Relaxed surfaces of LiLaTe2 (R-3m)

Miller indices refer to the conventional cell with roughly a = 4.5 Å, c = 21.1 Å. A slab's termination, or an adsorbate's site, needn't be the most stable one. Unless it was free, the lattice is the bulk crystal's, which may come from another functional.

A (10-14) slab (5 La, 5 Li and 10 Te atoms), relaxed in r2SCAN+rVV10:
20
Lattice="4.5404 0 0 0 8.7813 0 0 0 28.3754" pbc="T T F"
Te 0 4.284 7.771
Te 0 8.593 7.762
La 2.27 2.003 7.949
Li 2.27 6.659 8.097
Li 0 8.769 10.728
La 0 4.413 10.981
Te 2.27 6.69 10.976
Te 2.27 2.11 11.069
Te 0 0.234 14.178
Li 2.27 2.348 14.188
Te 0 4.461 14.198
La 2.27 6.738 14.188
Te 2.27 2.585 17.307
La 0 0.282 17.394
Te 2.27 6.786 17.4
Li 0 4.707 17.647
Li 2.27 6.817 20.279
La 2.27 2.693 20.427
Te 0 0.411 20.605
Te 0 4.884 20.614

A (0001) slab (4 La, 4 Li and 8 Te atoms), relaxed in r2SCAN+rVV10:
16
Lattice="4.5404 0 0 0 7.8642 0 0 0 29.729" pbc="T T F"
Li 0 0.063 8.579
Te 2.27 6.595 9.416
Te 0 2.595 9.513
La 0 5.214 11.285
La 2.27 1.336 11.392
Te 2.27 3.985 13.185
Te 0 7.81 13.209
Li 2.27 6.553 14.795
Li 0 2.622 14.934
Te 2.27 1.365 16.52
Te 0 5.19 16.544
La 0 7.838 18.337
La 2.27 3.961 18.444
Te 2.27 6.58 20.216
Te 0 2.58 20.313
Li 2.27 1.248 21.15

A (10-17) slab (12 La, 12 Li and 24 Te atoms), relaxed in r2SCAN+rVV10:
48
Lattice="9.0808 0 0 -2.2702 11.5674 0 0 0 30.0079" pbc="T T F"
Te -0.041 9.346 8.305
Te 4.584 9.339 8.312
Li 6.809 10.942 8.345
La 2.263 7.264 9.11
La 6.819 7.197 9.201
Te 0.032 5.083 9.58
Te 4.509 5.099 9.557
Li 6.714 3.337 10.414
Li 2.323 3.398 10.426
Te -0.002 1.073 10.607
Te 4.541 1.117 10.722
La 0.031 10.486 11.319
La 4.51 10.48 11.321
Te 2.268 8.267 12.062
Te 6.812 8.3 12.112
Li 0.019 6.128 12.379
Li 4.522 6.126 12.375
Te 6.808 4.189 13.146
Te 2.274 4.199 13.198
La -0.001 1.988 13.749
La 4.543 1.973 13.803
Te -0.017 11.381 14.413
Te 4.558 11.381 14.418
Li 2.27 9.338 15.046
Li 6.811 9.375 14.962
Te 0.017 7.332 15.595
Te 4.523 7.332 15.59
La 6.808 5.173 16.205
La 2.272 5.158 16.259
Te -0.003 2.946 16.81
Te 4.543 2.957 16.862
Li 2.251 1.017 17.629
Li 6.828 1.02 17.632
Te 2.268 10.413 17.896
Te 6.812 10.446 17.945
La -0.031 8.227 18.689
La 4.57 8.233 18.687
Te 6.81 6.028 19.285
Te 2.272 6.072 19.401
Li -0.053 3.748 19.582
Li 4.637 3.808 19.594
Te 2.238 2.063 20.428
Te 6.842 2.047 20.451
La 2.262 11.515 20.807
La 6.817 11.449 20.898
Li 2.272 7.771 21.663
Te 0.041 9.367 21.702
Te 4.497 9.374 21.696

A (20-25) slab (14 La, 14 Li and 28 Te atoms), relaxed in r2SCAN+rVV10 with the first 22 atoms held:
56
Lattice="9.0808 0 0 -2.2702 15.5386 0 0 0 28.1184" pbc="T T F"
Te 0 3.718 11.873
Te 4.54 3.718 11.873
La 2.27 5.958 12.277
La 6.811 5.958 12.277
Te 0 8.197 12.681
Te 4.54 8.197 12.681
Li 2.27 10.257 13.168
Li 6.811 10.257 13.168
Te 0 12.317 13.655
Te 4.54 12.317 13.655
La 2.27 14.556 14.059
La 6.811 14.556 14.059
Te 2.27 1.257 14.463
Te 6.811 1.257 14.463
Li 0 3.317 14.951
Li 4.54 3.317 14.951
Te 2.27 5.377 15.438
Te 6.811 5.377 15.438
La 0 7.616 15.842
La 4.54 7.616 15.842
Te 2.27 9.855 16.246
Te 6.811 9.855 16.246
Te 2.24 2.258 8.156
Te 6.845 2.262 8.155
Li 0.001 0.815 8.45
La 4.541 4.272 8.785
La 0.003 4.397 8.803
Te 2.315 6.595 9.126
Te 6.771 6.6 9.124
Li 4.556 8.657 9.847
Li -0.03 8.723 9.864
Te 2.265 10.654 9.963
Te 6.811 10.692 9.967
La 0.025 12.735 10.568
La 4.513 12.726 10.568
Te 6.806 15.026 10.844
Te 2.272 15.036 10.88
Li 2.391 1.628 10.971
Li 6.696 1.625 10.969
Li -0.121 11.946 17.148
Li 4.655 11.949 17.149
Te 6.809 14.076 17.239
Te 2.274 14.086 17.274
La 2.245 0.838 17.55
La 6.838 0.847 17.551
Te 0.005 2.92 18.155
Te 4.54 2.882 18.151
Li 2.3 4.851 18.255
Li 6.795 4.916 18.271
Te -0.045 6.979 18.993
Te 4.58 6.974 18.995
La 2.267 9.177 19.315
La 6.81 9.302 19.334
Li 2.269 12.758 19.668
Te 0.03 11.315 19.962
Te 4.506 11.312 19.963

A (10-11) slab (8 La, 8 Li and 16 Te atoms), relaxed in r2SCAN+rVV10 with the first 14 atoms held:
32
Lattice="7.5164 0 0 2.7427 8.6567 0 0 0 31.103" pbc="T T F"
Te 3.844 3.545 12.67
Te 5.215 7.873 12.67
La 5.13 0.756 13.619
La 6.501 5.085 13.619
Te 7.787 2.296 14.567
Te 9.158 6.624 14.567
Li 2.743 3.894 15.552
Li 4.114 8.222 15.552
Te 3.844 1.164 16.536
Te 5.215 5.492 16.536
La 6.501 2.703 17.484
La 7.872 7.032 17.484
Te 1.642 4.243 18.433
Te 3.013 8.571 18.433
Li 3.271 8.523 8.559
Te 2.624 1.515 8.662
Te 3.937 5.937 8.701
La 4.97 3.222 9.787
La 6.449 7.452 9.83
Te 6.379 0.415 10.657
Te 7.727 4.65 10.661
Li 1.427 1.994 11.337
Li 2.754 6.196 11.405
Li 4.103 5.92 19.698
Li 2.687 1.465 19.766
Te 5.251 3.045 20.446
Te 6.646 7.466 20.442
La 6.661 0.238 21.316
La 7.924 4.664 21.273
Te 1.49 1.944 22.441
Te 2.92 6.179 22.402
Li 3.585 3.593 22.544

A (01-12) slab (4 La, 4 Li and 8 Te atoms), relaxed in r2SCAN+rVV10 with the first 6 atoms held:
16
Lattice="4.5404 0 0 0 7.5164 0 0 0 30.4497" pbc="T T F"
Li 2.27 3.402 13.382
La 0 7.161 13.382
Te 0 4.503 15.19
Te 2.27 0.93 15.259
Li 0 2.031 17.067
La 2.27 5.789 17.067
Te 0 6.417 7.999
La 2.27 0.371 9.461
Li 0 4.736 10.18
Te 0 2.024 11.258
Te 2.27 5.646 11.685
Te 0 7.303 18.765
Te 2.27 3.409 19.192
Li 2.27 0.697 20.27
La 0 5.062 20.988
Te 2.27 6.533 22.451

A (2 1 -3 10) slab (9 La, 9 Li and 18 Te atoms), relaxed in r2SCAN+rVV10 with the first 14 atoms held:
36
Lattice="8.7813 0 0 -2.3476 11.7811 0 0 0 26.6947" pbc="T T F"
Te 6.665 2.203 11.467
Te 2.116 2.172 11.581
Li 0 4.375 12.132
La 4.391 4.375 12.132
Te 6.665 6.578 12.683
Te 2.116 6.546 12.796
Li 0 8.749 13.347
La 4.391 8.749 13.347
Te -2.116 10.952 13.898
Te 2.116 10.921 14.012
Li 2.348 1.343 14.563
La 6.738 1.343 14.563
Te 0.231 3.546 15.114
Te 4.464 3.514 15.228
Te 4.423 1.232 7.853
La 2.192 3.16 8.629
Li 6.125 3.268 8.856
Te -0.205 5.177 8.955
Te 4.267 5.411 9.069
La 1.85 7.415 9.812
Li 6.591 7.399 9.975
Te 4.293 9.519 10.221
Te -0.255 9.617 10.303
La 2.055 11.758 10.731
Li 6.439 11.388 11.105
Li 2.342 6.111 15.59
La 6.726 5.74 15.964
Te 0.255 7.881 16.392
Te 4.488 7.979 16.473
Li 2.19 10.1 16.72
La -1.85 10.083 16.882
Te 6.862 0.306 17.625
Te 2.552 0.54 17.74
Li 5.004 2.45 17.839
La 0.155 2.557 18.066
Te 6.705 4.485 18.842

A (11-26) slab (7 La, 7 Li and 14 Te atoms), relaxed in r2SCAN+rVV10 with the first 10 atoms held:
28
Lattice="7.8642 0 0 2.6214 8.3809 0 0 0 29.1043" pbc="T T F"
La 7.864 3.962 12.644
Li 9.175 8.153 12.644
Te 1.311 1.169 13.545
Te 2.621 5.526 13.652
La 3.932 2.732 14.552
Li 5.243 6.923 14.552
Te 7.864 8.32 15.453
Te 6.553 4.296 15.56
La 7.864 1.502 16.46
Li 9.175 5.693 16.46
Te 5.462 4.583 7.896
La 7.908 6.111 8.868
Li 6.681 2.397 9.248
Te 2.5 7.898 9.644
Te 1.38 3.474 9.77
La 3.969 5.201 10.587
Li 2.094 0.825 10.876
Te 6.577 6.772 11.624
Te 5.243 2.393 11.675
Te 2.622 3.072 17.429
Te 3.909 7.074 17.481
Li 5.771 4.639 18.228
La 3.895 0.264 18.517
Te 6.484 1.991 19.334
Te 7.986 5.948 19.461
Li 1.183 3.067 19.856
La 2.578 7.735 20.237
Te 2.403 0.882 21.209

A (31-45) slab (20 La, 20 Li and 40 Te atoms), relaxed in r2SCAN+rVV10 with the first 30 atoms held:
80
Lattice="15.0329 0 0 -3.4024 15.8453 0 0 0 26.1998" pbc="T T F"
Te 5.215 9.705 11.277
Te 12.731 9.705 11.277
La -1.016 6.769 11.516
La 6.501 6.769 11.516
Te 0.27 3.833 11.755
Te 7.787 3.833 11.755
Li 1.371 0.945 12.044
Li 8.888 0.945 12.044
Te -0.93 13.902 12.333
Te 6.586 13.902 12.333
La 0.356 10.966 12.572
La 7.872 10.966 12.572
Te 1.642 8.03 12.811
Te 9.158 8.03 12.811
Li 2.743 5.143 13.1
Li 10.259 5.143 13.1
Te 3.844 2.255 13.389
Te 11.36 2.255 13.389
La 1.727 15.164 13.628
La 9.244 15.164 13.628
Te 3.013 12.228 13.867
Te 10.53 12.228 13.867
Li 4.114 9.34 14.156
Li 11.63 9.34 14.156
Te 5.215 6.452 14.445
Te 12.731 6.452 14.445
La 6.501 3.516 14.684
La 14.017 3.516 14.684
Te 0.27 0.58 14.923
Te 7.787 0.58 14.923
Te 5.369 12.7 7.943
Te -2.032 12.859 7.995
Te 7.854 7.1 8.631
Te 0.322 7.162 8.622
La -0.837 10.031 8.556
La 6.733 10.011 8.552
Li -2.859 15.401 8.561
Te 2.555 1.307 9.084
Te 10.027 1.471 9.069
Li 9.135 4.412 9.333
Li 1.536 4.638 9.379
La 7.549 14.342 9.408
La 0.388 14.258 9.497
Te 1.706 11.295 9.681
Te 9.191 11.453 9.664
Li 10.03 8.027 10.126
Li 2.562 8.063 10.132
Te 3.937 5.501 10.244
Te 11.441 5.552 10.258
La 5.036 2.594 10.531
La 12.487 2.639 10.519
Li 4.286 12.565 10.627
Te 10.398 15.512 10.627
Li 11.746 12.593 10.679
Te 3.021 15.535 10.709
Te 6.579 10.596 15.491
Li -2.146 13.538 15.521
Te -0.799 10.619 15.573
Li 5.313 13.566 15.573
La 0.515 7.646 15.681
La 7.966 7.691 15.668
Te 1.561 4.734 15.942
Te 9.065 4.784 15.956
Li 10.44 2.222 16.068
Li 2.972 2.258 16.074
Te 0.408 14.677 16.536
Te 7.894 14.835 16.519
La 9.211 11.872 16.703
Li 11.465 5.647 16.821
La 2.05 11.788 16.792
Li 3.867 5.873 16.867
Te 2.975 8.814 17.13
Te 10.446 8.979 17.116
La 6.269 0.274 17.648
La 13.838 0.254 17.644
Te 12.68 3.123 17.577
Te 5.148 3.185 17.569
Li 12.458 10.729 17.639
Te 11.632 13.271 18.205
Te 4.23 13.43 18.257
